Relaxed structures: Pnma LaFeO3(100) on Fd-3m Si(110)

1 cell of LaFeO3(100) on 2 of Si(110), with [001] along [001]; the film is strained by −1.8% and −1.8% in the plane and +1.5% along its normal. The learned potential PET-MAD placed the film on the substrate, for up to three pairs of terminations. DFT then relaxed up to 6 Å on each side of the interface, with the rest of the substrate held and the rest of the film rigid, and the same atoms of each slab alone.

The interface (14 Fe, 4 H, 14 La, 42 O and 48 Si atoms), relaxed in r2SCAN+rVV10:
122
Lattice="0 5.431 0 -7.6806 0 0 0 0 56" pbc="T T F"
H -7.673 2.223 6.634
H -3.832 2.223 6.634
H -5.749 4.58 6.634
H -1.909 4.58 6.634
Si -5.753 0.02 7.849
Si -1.913 0.02 7.849
Si -7.672 1.355 7.851
Si -3.832 1.355 7.851
Si -5.754 4.077 9.749
Si -1.914 4.077 9.749
Si -7.675 2.723 9.75
Si -3.835 2.723 9.75
Si -5.758 0.004 11.664
Si -1.918 0.004 11.664
Si -7.677 1.359 11.662
Si -3.836 1.359 11.662
Si -3.84 2.716 13.577
Si 0 2.716 13.577
Si -5.76 4.073 13.577
Si -1.92 4.073 13.577
Si -5.76 0 15.497
Si -1.92 0 15.497
Si -3.84 1.358 15.497
Si 0 1.358 15.497
Si -3.84 2.716 17.417
Si 0 2.716 17.417
Si -5.76 4.073 17.417
Si -1.92 4.073 17.417
Si -5.76 0 19.338
Si -1.92 0 19.338
Si -3.84 1.358 19.338
Si 0 1.358 19.338
Si -3.84 2.716 21.258
Si 0 2.716 21.258
Si -5.76 4.073 21.258
Si -1.92 4.073 21.258
Si -5.76 0 23.178
Si -1.92 0 23.178
Si -3.84 1.358 23.178
Si 0 1.358 23.178
Si -3.842 2.733 25.085
Si -0.001 2.712 25.097
Si -5.77 4.082 25.113
Si -1.914 4.08 25.111
Si -5.762 0.035 27.019
Si -1.923 0.033 27.017
Si -3.842 1.384 27.007
Si -0.003 1.406 27.057
Si -5.702 4.048 28.904
Si -1.985 4.05 28.903
Si -3.843 2.584 29.002
Si -0.004 2.72 29.007
O -5.624 4.957 30.356
O -2.065 4.961 30.354
La -0.005 0.634 31.398
La -3.844 0.704 31.742
Fe -5.727 3.443 31.712
Fe -1.964 3.442 31.707
O -0.005 3.747 31.866
O -3.845 3.16 31.967
O -6.01 1.764 32.639
O -1.677 1.765 32.643
O -5.572 4.622 33.269
O -2.122 4.621 33.269
O -3.843 1.131 34.302
La -0.009 3.5 34.276
Fe -5.761 0.788 34.402
Fe -1.928 0.785 34.398
O -0.004 0.469 34.537
La -3.848 3.539 34.601
O -6.021 2.348 35.597
O -1.675 2.337 35.609
O -2.182 5.042 36.016
O -5.489 5.063 36.013
La -0.01 0.846 37.046
O -3.862 3.168 37.148
Fe -5.763 3.519 37.232
Fe -1.924 3.521 37.232
O -7.667 3.868 37.313
La -3.838 0.762 37.415
O -6.036 1.973 38.446
O -1.665 1.996 38.442
O -5.507 4.713 38.833
O -2.199 4.689 38.829
La -7.678 3.476 39.862
Fe -5.765 0.804 40.046
Fe -1.923 0.805 40.044
O -3.827 1.152 39.963
O -0.022 0.452 40.126
La -3.851 3.564 40.23
O -6.023 2.326 41.259
O -1.647 2.347 41.264
O -2.182 5.042 41.645
O -5.489 5.063 41.641
La -0.01 0.846 42.675
O -3.862 3.168 42.776
Fe -5.763 3.519 42.861
Fe -1.924 3.521 42.86
O -7.667 3.868 42.941
La -3.838 0.762 43.044
O -6.036 1.973 44.075
O -1.665 1.996 44.07
O -5.478 4.71 44.428
O -2.2 4.72 44.417
La 0 3.49 45.438
O -0.006 0.454 45.674
Fe -5.781 0.786 45.655
Fe -1.908 0.789 45.659
O -3.843 1.114 45.674
La -3.842 3.603 45.859
O -6.004 2.361 46.763
O -1.676 2.362 46.762
O -5.562 5.016 47.279
O -2.128 5.018 47.275
La -0.004 0.837 48.325
Fe -5.835 3.363 48.379
O -3.843 3.408 48.448
Fe -1.852 3.362 48.378
La -3.846 0.904 48.578
O -0.004 3.894 48.612
O -5.84 1.778 49.417
O -1.851 1.774 49.413

The strained slab of Pnma LaFeO3(100) alone (14 Fe, 14 La and 42 O atoms), relaxed in r2SCAN+rVV10:
70
Lattice="0 5.431 0 -7.6806 0 0 0 0 32" pbc="T T F"
O -5.693 5.31 6.612
O -1.998 5.312 6.612
O -3.845 3.164 7.347
La -0.004 0.752 7.421
O -0.006 3.618 7.545
Fe -5.693 3.679 7.587
Fe -1.999 3.68 7.586
La -3.846 0.806 7.709
O -5.971 1.999 8.738
O -1.718 1.998 8.741
O -5.502 4.652 9.233
O -2.192 4.651 9.233
La -0.007 3.439 10.139
O -3.843 1.163 10.34
O -0.005 0.437 10.362
Fe -5.758 0.819 10.362
Fe -1.932 0.817 10.358
La -3.849 3.542 10.602
O -6.07 2.334 11.588
O -1.626 2.324 11.598
O -2.182 5.044 11.969
O -5.488 5.066 11.966
La -0.01 0.849 12.999
O -3.862 3.17 13.101
Fe -5.763 3.522 13.185
Fe -1.924 3.524 13.185
O -7.667 3.87 13.266
La -3.838 0.765 13.368
O -6.036 1.976 14.399
O -1.665 1.999 14.395
O -5.506 4.716 14.786
O -2.198 4.692 14.782
La -7.678 3.478 15.815
O -3.827 1.155 15.916
Fe -5.765 0.807 15.999
Fe -1.923 0.808 15.997
O -0.022 0.455 16.079
La -3.851 3.567 16.183
O -6.023 2.328 17.212
O -1.647 2.35 17.217
O -2.182 5.044 17.598
O -5.488 5.066 17.594
La -0.01 0.849 18.628
O -3.862 3.17 18.73
Fe -5.763 3.522 18.814
Fe -1.924 3.524 18.813
O -7.667 3.87 18.895
La -3.838 0.765 18.997
O -6.036 1.976 20.028
O -1.665 1.999 20.023
O -5.477 4.713 20.381
O -2.2 4.723 20.37
La 0 3.493 21.391
O -0.006 0.457 21.628
Fe -5.781 0.789 21.608
Fe -1.908 0.791 21.612
O -3.842 1.116 21.627
La -3.842 3.605 21.812
O -6.004 2.363 22.716
O -1.676 2.364 22.715
O -5.561 5.019 23.231
O -2.128 5.02 23.228
La -0.004 0.84 24.278
Fe -5.835 3.365 24.332
Fe -1.852 3.365 24.331
O -3.843 3.411 24.401
La -3.846 0.906 24.53
O -0.004 3.896 24.565
O -5.84 1.781 25.37
O -1.851 1.777 25.366

The interface (14 Fe, 4 H, 14 La, 42 O and 48 Si atoms), relaxed in r2SCAN+rVV10:
122
Lattice="0 5.431 0 -7.6806 0 0 0 0 56" pbc="T T F"
H -7.673 2.223 6.661
H -3.832 2.223 6.661
H -5.749 4.58 6.661
H -1.909 4.58 6.661
Si -5.753 0.02 7.876
Si -1.913 0.02 7.876
Si -7.672 1.355 7.878
Si -3.832 1.355 7.878
Si -7.675 2.723 9.777
Si -3.835 2.723 9.777
Si -5.754 4.077 9.775
Si -1.914 4.077 9.775
Si -5.758 0.004 11.691
Si -1.918 0.004 11.691
Si -7.677 1.359 11.689
Si -3.836 1.359 11.689
Si -3.84 2.716 13.604
Si 0 2.716 13.604
Si -5.76 4.073 13.604
Si -1.92 4.073 13.604
Si -5.76 0 15.524
Si -1.92 0 15.524
Si -3.84 1.358 15.524
Si 0 1.358 15.524
Si -3.84 2.716 17.444
Si 0 2.716 17.444
Si -5.76 4.073 17.444
Si -1.92 4.073 17.444
Si -5.76 0 19.364
Si -1.92 0 19.364
Si -3.84 1.358 19.364
Si 0 1.358 19.364
Si -3.84 2.716 21.285
Si 0 2.716 21.285
Si -5.76 4.073 21.285
Si -1.92 4.073 21.285
Si -5.76 0 23.205
Si -1.92 0 23.205
Si -3.84 1.358 23.205
Si 0 1.358 23.205
Si -3.865 2.725 25.13
Si -0.027 2.753 25.103
Si -5.778 4.084 25.114
Si -1.955 4.101 25.143
Si -5.812 0.032 27.014
Si -1.966 0.085 27.038
Si -0.027 1.401 27.012
Si -3.899 1.407 27.074
Si -0.197 2.791 28.894
Si -5.784 4.11 28.927
Si -3.893 2.749 29.009
Si -2.003 4.215 28.968
O -0.714 1.877 30.236
O -5.445 5.115 30.26
La -2.912 0.919 31.383
Fe -1.086 3.621 31.537
Fe -4.958 3.64 31.574
La -6.821 0.941 31.787
O -3.063 4.049 31.775
O -6.871 3.383 31.851
O -4.67 1.998 32.61
O -1.497 2.224 32.843
O -0.901 5.042 32.949
O -5.175 4.824 33.222
La -3.068 3.693 34.189
O -6.885 1.367 34.272
Fe -4.956 0.984 34.361
Fe -1.14 1.031 34.366
O -3.045 0.644 34.494
La -6.92 3.765 34.498
O -4.728 2.557 35.537
O -1.405 2.556 35.584
O -0.864 5.274 35.948
O -5.238 5.253 35.951
La -3.067 1.057 36.981
O -6.918 3.379 37.083
Fe -4.98 3.732 37.166
Fe -1.139 3.731 37.167
O -3.042 4.079 37.248
La -6.894 0.974 37.35
O -4.722 2.208 38.377
O -1.412 2.185 38.381
O -5.255 4.901 38.764
O -0.882 4.925 38.767
La -3.054 3.687 39.797
O -6.883 1.363 39.897
Fe -4.98 1.016 39.979
Fe -1.141 1.016 39.98
O -3.078 0.663 40.061
La -6.907 3.775 40.165
O -1.398 2.537 41.194
O -4.703 2.559 41.199
O -5.238 5.253 41.58
O -0.864 5.274 41.576
La -3.067 1.057 42.61
O -6.918 3.379 42.711
Fe -4.98 3.732 42.795
Fe -1.139 3.731 42.796
O -3.042 4.079 42.876
La -6.894 0.974 42.979
O -4.722 2.208 44.005
O -1.412 2.185 44.009
O -0.855 4.957 44.25
O -5.247 4.911 44.375
La -3.005 3.69 45.48
O -3.103 0.665 45.635
Fe -4.978 1.005 45.56
Fe -1.182 0.992 45.558
O -6.91 1.296 45.57
La -6.915 3.75 45.693
O -4.814 2.573 46.667
O -0.976 4.984 46.787
O -1.354 2.32 47.011
O -5.213 5.202 47.297
La -3.125 1.031 48.296
Fe -4.994 3.535 48.313
La -6.996 1.092 48.364
O -7.03 3.54 48.441
O -3.082 3.886 48.431
Fe -1.193 4.033 48.382
O -4.974 1.966 49.338
O -1.165 0.218 49.4

The strained slab of Pnma LaFeO3(100) alone (14 Fe, 14 La and 42 O atoms), relaxed in r2SCAN+rVV10:
70
Lattice="0 5.431 0 -7.6806 0 0 0 0 32" pbc="T T F"
O -5.03 0.164 6.62
O -1.164 1.854 6.555
Fe -1.134 3.504 7.528
O -6.891 3.588 7.475
O -3.021 3.943 7.519
La -3.018 0.984 7.589
Fe -5.017 3.962 7.586
La -6.876 1.064 7.658
O -4.776 2.251 8.7
O -0.953 5.165 8.894
O -1.343 2.506 9.119
O -5.217 4.898 9.263
La -3.111 3.739 10.235
O -6.915 1.413 10.318
O -3.086 0.717 10.387
Fe -5.024 1.071 10.378
Fe -1.147 1.068 10.394
La -6.996 3.807 10.492
O -4.741 2.593 11.583
O -1.492 2.555 11.684
O -5.282 5.295 11.97
O -0.908 5.316 11.967
La -3.11 1.1 13
O -6.962 3.421 13.102
Fe -5.024 3.775 13.186
Fe -1.183 3.773 13.186
O -3.086 4.121 13.267
La -6.938 1.016 13.369
O -4.766 2.25 14.396
O -1.456 2.227 14.4
O -5.299 4.943 14.783
O -0.926 4.967 14.787
La -3.098 3.729 15.816
O -6.927 1.405 15.916
Fe -5.024 1.059 15.998
Fe -1.184 1.058 16
O -3.122 0.706 16.08
La -6.951 3.818 16.184
O -4.747 2.601 17.218
O -1.442 2.579 17.213
O -5.282 5.295 17.599
O -0.908 5.316 17.595
La -3.11 1.1 18.629
O -6.962 3.421 18.73
Fe -5.024 3.775 18.814
Fe -1.183 3.773 18.815
O -3.086 4.121 18.895
La -6.938 1.016 18.998
O -4.766 2.25 20.024
O -1.456 2.227 20.029
O -0.899 4.999 20.27
O -5.291 4.953 20.394
La -3.049 3.732 21.499
Fe -5.021 1.047 21.579
Fe -1.226 1.034 21.577
O -6.954 1.338 21.589
O -3.147 0.707 21.654
La -6.959 3.793 21.713
O -4.858 2.616 22.686
O -1.02 5.027 22.806
O -1.398 2.362 23.03
O -5.257 5.245 23.316
La -3.169 1.073 24.316
Fe -5.038 3.577 24.332
La -7.04 1.134 24.383
O -3.126 3.928 24.45
Fe -1.237 4.075 24.401
O -7.074 3.583 24.46
O -1.209 0.26 25.419
O -5.018 2.008 25.357
